Relaxed surfaces of Au2SiO3 (P41)

Miller indices refer to the conventional cell with roughly a = 9.7 Å, c = 4.9 Å. A slab's termination, or an adsorbate's site, needn't be the most stable one. Unless it was free, the lattice is the bulk crystal's, which may come from another functional.

A (110) slab (16 Au, 24 O and 8 Si atoms), relaxed in r2SCAN with the first 17 atoms held:
48
Lattice="4.8041 0 0 0 13.8543 0 0 0 28.0045" pbc="T T F"
Si 3.934 3.475 11.706
O 4.76 8.638 12.148
O 2.386 12.226 12.077
Au 2.994 0.304 12.243
Au 4.197 6.693 12.247
O 3.588 2.195 12.643
O 3.559 4.804 12.56
Au 0.594 8.952 14.037
Au 1.793 11.825 13.967
Au 2.996 4.902 14.506
Au 4.195 2.029 14.576
O 1.185 11.659 15.9
O 1.157 9.05 15.983
Au 1.795 7.162 16.296
Au 0.591 13.55 16.3
O 2.358 5.216 16.395
O 4.789 1.629 16.467
Au 0.422 6.993 6.716
Au 2.824 6.891 7.84
O 1.043 4.726 9.04
O 1.231 2.089 9.074
Au 4.139 1.16 9.247
Au 1.845 0.154 9.329
Au 0.482 6.604 9.449
O 2.329 12.121 9.406
O 4.741 8.518 9.534
Si 1.493 3.485 9.92
O 3.073 3.496 10.338
Si 2.69 11.302 10.738
Si 0.294 9.477 10.766
O 4.248 10.853 10.75
O 1.847 9.923 10.859
O 0.696 3.439 11.344
Si 1.56 10.376 16.857
O 3.127 10.329 17.208
O 4.271 3.91 17.705
Si 0.314 2.517 17.821
O 1.852 3.035 17.828
Si 2.731 4.378 17.752
O 0.71 10.394 18.209
Si 3.938 10.42 18.644
O 2.476 5.393 19.014
Au 0.559 6.334 18.98
O 4.793 1.631 19.093
Au 4.264 13.588 19.061
Au 3.089 7.361 19.197
O 3.603 11.79 19.402
O 3.576 9.185 19.615

A (101) slab (24 Au, 36 O and 12 Si atoms), relaxed in r2SCAN with the first 24 atoms held:
72
Lattice="9.7965 0 0 0 10.911 0 0 0 26.5241" pbc="T T F"
Au 3.301 7.753 11.423
O 7.093 3.335 11.573
O 0.374 9.736 11.896
Si 5.525 3.27 11.992
O 5.19 1.719 12.334
Au 6.496 0.173 12.465
O 4.607 6.703 12.565
Au 6.164 7.985 12.648
O 7.61 9.405 12.577
Au 8.577 2.481 12.668
Si 9.153 9.269 13.063
O 5.204 4.198 13.274
Au 3.632 1 13.398
O 2.704 5.112 13.377
Au 1.219 6.501 13.372
O 9.396 7.709 13.441
Au 1.65 3.396 13.557
Si 4.271 5.483 13.581
O 0.4 1.796 13.666
O 9.422 10.244 14.322
O 2.187 0.075 14.478
Au 8.147 6.643 14.64
Si 0.644 0.541 14.667
O 4.592 5.928 15.101
O 7.411 1.508 7.197
O 0.957 7.283 7.709
Au 2.747 6.392 8.129
O 7.965 7.407 8.062
Si 6.238 1.339 8.225
Au 8.778 0.638 8.416
Au 6.277 6.225 8.376
Au 6.893 9.128 8.372
O 4.495 5.191 8.477
O 5.384 2.612 8.589
O 5.643 10.824 8.623
Si 9.492 7.136 8.676
O 2.853 3.129 8.908
Si 4.329 3.738 9.187
Au 1.191 4.319 9.168
Au 1.842 1.41 9.272
O 9.421 5.609 9.288
Au 3.919 10.072 9.45
O 0.53 10.774 9.458
O 9.596 8.219 9.906
O 2.33 9.069 10.232
Au 8.131 4.597 10.408
Si 0.75 9.43 10.356
O 4.627 3.821 10.769
Au 3.41 9.949 15.697
O 7.074 5.513 15.942
O 0.464 0.926 16.22
Si 5.498 5.549 16.382
O 4.865 9.045 16.721
Au 6.281 10.532 16.782
O 5.123 4.03 16.883
Au 6.536 2.593 17.021
O 7.785 1.022 17.111
Au 8.679 5.013 17.095
Si 9.325 0.753 17.525
O 5.184 6.56 17.572
Si 4.771 8.066 18.061
Au 3.654 3.565 18.193
O 0.597 4.642 18.163
Au 1.97 6.261 18.276
Au 1.48 9.165 18.279
O 9.489 10.218 18.256
O 0.065 2.009 18.47
O 3.154 7.938 18.461
Si 1.099 3.197 18.644
Au 7.654 9.222 18.807
O 5.775 8.545 19.204
O 2.317 3.02 19.619

A (001) slab (24 Au, 36 O and 12 Si atoms), relaxed in r2SCAN with the first 29 atoms held:
72
Lattice="9.7965 0 0 0 9.7965 0 0 0 28.7283" pbc="T T F"
Si 0.644 5.525 11.651
Au 3.301 3.632 11.914
Au 1.65 8.577 11.911
O 5.204 9.422 12.01
O 2.704 0.4 12.505
O 4.607 2.187 12.476
Si 4.271 0.644 12.852
Au 1.219 1.65 13.112
Au 6.164 3.301 13.115
O 0.374 5.204 13.211
O 9.396 2.704 13.706
O 7.61 4.607 13.677
Si 9.153 4.271 14.053
Au 8.147 1.219 14.313
Au 6.496 6.164 14.316
O 4.592 0.374 14.412
O 5.19 7.61 14.878
O 7.093 9.396 14.907
Si 5.525 9.153 15.254
Au 3.632 6.496 15.517
Au 8.577 8.147 15.514
O 9.422 4.592 15.613
O 2.187 5.19 16.079
O 0.4 7.093 16.108
Si 0.644 5.525 16.455
Au 3.301 3.632 16.718
Au 1.65 8.577 16.715
O 5.204 9.422 16.814
O 2.704 0.4 17.309
O 2.847 0.514 7.581
Au 1.273 1.541 8.382
O 0.817 4.992 8.423
O 4.32 2.779 8.463
Au 2.611 4.073 8.499
Si 3.779 1.279 8.599
Au 6.196 3.587 8.664
O 7.902 4.746 8.696
O 9.451 2.63 8.973
Si 9.404 4.274 9.182
Au 6.711 6.252 9.455
O 4.639 0.394 9.589
Au 8.152 1.247 9.596
O 5.249 7.603 10.038
O 7.094 9.424 10.133
Si 5.539 9.14 10.457
Au 3.684 6.488 10.69
Au 8.583 8.167 10.739
O 9.47 4.572 10.795
O 0.398 7.098 11.317
O 2.225 5.251 11.372
O 4.606 2.182 17.207
Si 4.287 0.649 17.662
Au 1.183 1.547 17.957
Au 6.124 3.221 18.01
O 0.261 5.206 18.058
O 9.324 2.522 18.564
O 7.572 4.408 18.786
Au 6.732 6.236 18.902
O 5.483 7.794 18.894
Si 9.107 4.054 18.964
Au 3.934 6.424 18.988
O 4.701 0.466 19.197
Au 8.027 1.096 19.383
O 2.494 5.112 19.485
Si 1.059 5.699 19.7
Si 5.394 9.015 20.018
O 0.759 7.228 20.103
Au 8.698 8.185 20.161
O 9.786 4.62 20.324
O 6.985 9.405 20.321
Au 2.607 8.141 20.778
O 4.49 8.7 21.295

A (100) slab (32 Au, 48 O and 16 Si atoms), relaxed in r2SCAN with the first 52 atoms held:
96
Lattice="9.7965 0 0 0 9.6082 0 0 0 33.8129" pbc="T T F"
Au 8.147 4.213 11.962
Au 8.147 9.017 11.962
Au 1.219 0.61 12.392
Au 1.219 5.414 12.392
O 4.607 1.246 12.929
O 4.607 6.05 12.929
O 9.396 0.016 13.446
O 9.396 4.82 13.446
Au 6.164 0.607 14.043
Au 6.164 5.411 14.043
Au 3.301 1.808 14.375
Au 3.301 6.612 14.375
Si 9.153 4.473 15.014
Si 9.153 9.277 15.014
O 7.61 0.044 15.349
O 9.422 2.913 15.335
O 7.61 4.849 15.349
O 9.422 7.717 15.335
O 0.374 0.511 15.946
O 2.187 2.447 15.932
O 0.374 5.315 15.946
O 2.187 7.251 15.932
Si 0.644 2.071 16.267
Si 0.644 6.875 16.267
Au 6.496 4.21 16.906
Au 6.496 9.014 16.906
Au 3.632 3.009 17.238
Au 3.632 7.813 17.238
O 0.4 2.418 17.835
O 0.4 7.222 17.835
O 5.19 3.648 18.352
O 5.19 8.452 18.352
Au 8.577 3.012 18.889
Au 8.577 7.816 18.889
Au 1.65 1.811 19.319
Au 1.65 6.615 19.319
Si 5.525 3.272 19.895
Si 5.525 8.076 19.895
O 7.093 3.619 20.138
O 7.093 8.423 20.138
O 5.204 1.712 20.164
O 5.204 6.516 20.164
O 2.704 1.217 20.939
O 4.592 4.114 20.913
O 2.704 6.021 20.939
O 4.592 8.918 20.913
Si 4.271 0.87 21.182
Si 4.271 5.674 21.182
Au 8.147 4.213 21.758
Au 8.147 9.017 21.758
Au 1.219 0.61 22.189
Au 1.219 5.414 22.189
O 0.149 1.828 8.061
Au 3.77 1.942 8.106
Au 6.827 0.737 8.341
O 1.088 8.315 8.293
Au 3.131 8.958 8.309
O 5.163 3.426 8.474
O 5.245 8.751 8.546
Au 8.524 2.612 9.113
Au 9.055 8.633 9.183
Au 1.461 1.52 9.476
Au 1.776 7.114 9.725
Si 5.567 3.309 10.02
Si 5.593 8.172 10.044
O 7.157 3.656 10.271
O 5.154 6.628 10.299
O 7.205 8.321 10.307
O 5.325 1.778 10.54
O 2.715 1.211 11.142
O 4.688 4.207 11.056
O 2.695 5.98 11.146
O 4.699 8.96 11.154
Si 4.298 5.735 11.344
Si 4.295 0.894 11.388
O 4.62 6.015 22.748
O 4.598 1.115 22.761
O 9.386 0.035 23.193
O 9.358 4.931 23.193
Au 6.2 0.379 23.879
Au 6.191 5.288 23.881
Au 3.421 1.843 24.287
Au 3.38 6.544 24.279
Si 9.14 4.372 24.714
Si 9.138 9.164 24.739
O 9.636 2.825 24.775
O 9.7 7.631 24.906
Au 5.86 2.813 24.988
Si 1.066 1.847 25.122
O 7.605 9.255 25.113
O 7.63 4.598 25.168
Si 1.062 6.64 25.327
O 0.416 0.456 25.596
O 0.445 5.203 25.619
O 2.328 2.459 25.872
O 2.416 7.123 25.968

A (100) slab (32 Au, 48 O and 16 Si atoms), relaxed in r2SCAN with the first 52 atoms held:
96
Lattice="9.7965 0 0 0 9.6082 0 0 0 33.8129" pbc="T T F"
Au 8.147 4.213 11.962
Au 8.147 9.017 11.962
Au 1.219 0.61 12.392
Au 1.219 5.414 12.392
O 4.607 1.246 12.929
O 4.607 6.05 12.929
O 9.396 0.016 13.446
O 9.396 4.82 13.446
Au 6.164 0.607 14.043
Au 6.164 5.411 14.043
Au 3.301 1.808 14.375
Au 3.301 6.612 14.375
Si 9.153 4.473 15.014
Si 9.153 9.277 15.014
O 7.61 0.044 15.349
O 9.422 2.913 15.335
O 7.61 4.849 15.349
O 9.422 7.717 15.335
O 0.374 0.511 15.946
O 2.187 2.447 15.932
O 0.374 5.315 15.946
O 2.187 7.251 15.932
Si 0.644 2.071 16.267
Si 0.644 6.875 16.267
Au 6.496 4.21 16.906
Au 6.496 9.014 16.906
Au 3.632 3.009 17.238
Au 3.632 7.813 17.238
O 0.4 2.418 17.835
O 0.4 7.222 17.835
O 5.19 3.648 18.352
O 5.19 8.452 18.352
Au 8.577 3.012 18.889
Au 8.577 7.816 18.889
Au 1.65 1.811 19.319
Au 1.65 6.615 19.319
Si 5.525 3.272 19.895
Si 5.525 8.076 19.895
O 7.093 3.619 20.138
O 7.093 8.423 20.138
O 5.204 1.712 20.164
O 5.204 6.516 20.164
O 2.704 1.217 20.939
O 4.592 4.114 20.913
O 2.704 6.021 20.939
O 4.592 8.918 20.913
Si 4.271 0.87 21.182
Si 4.271 5.674 21.182
Au 8.147 4.213 21.758
Au 8.147 9.017 21.758
Au 1.219 0.61 22.189
Au 1.219 5.414 22.189
O 0.162 1.834 8.06
Au 3.874 1.846 8.071
Au 6.778 0.757 8.316
O 1.103 8.33 8.296
Au 3.139 8.918 8.298
O 5.125 3.438 8.494
O 5.236 8.711 8.535
Au 8.525 2.594 9.111
Au 9.056 8.669 9.179
Au 1.49 1.543 9.465
Au 1.769 7.11 9.731
Si 5.563 3.309 10.028
Si 5.591 8.166 10.044
O 7.159 3.645 10.268
O 5.164 6.621 10.308
O 7.199 8.347 10.298
O 5.33 1.776 10.546
O 2.717 1.221 11.142
O 4.697 4.202 11.077
O 2.696 5.97 11.142
O 4.688 8.959 11.144
Si 4.299 5.73 11.348
Si 4.294 0.893 11.389
O 4.624 6.015 22.748
O 4.596 1.119 22.761
O 9.387 0.032 23.194
O 9.361 4.925 23.195
Au 6.2 0.382 23.881
Au 6.192 5.276 23.88
Au 3.423 1.839 24.296
Au 3.382 6.54 24.278
Si 9.144 4.364 24.715
Si 9.139 9.159 24.738
O 9.644 2.818 24.779
O 9.701 7.625 24.901
Au 5.86 2.809 25.005
Si 1.072 1.84 25.13
O 7.606 9.251 25.113
O 7.632 4.583 25.168
Si 1.063 6.635 25.326
O 0.418 0.447 25.597
O 0.446 5.198 25.62
O 2.332 2.446 25.886
O 2.416 7.119 25.966
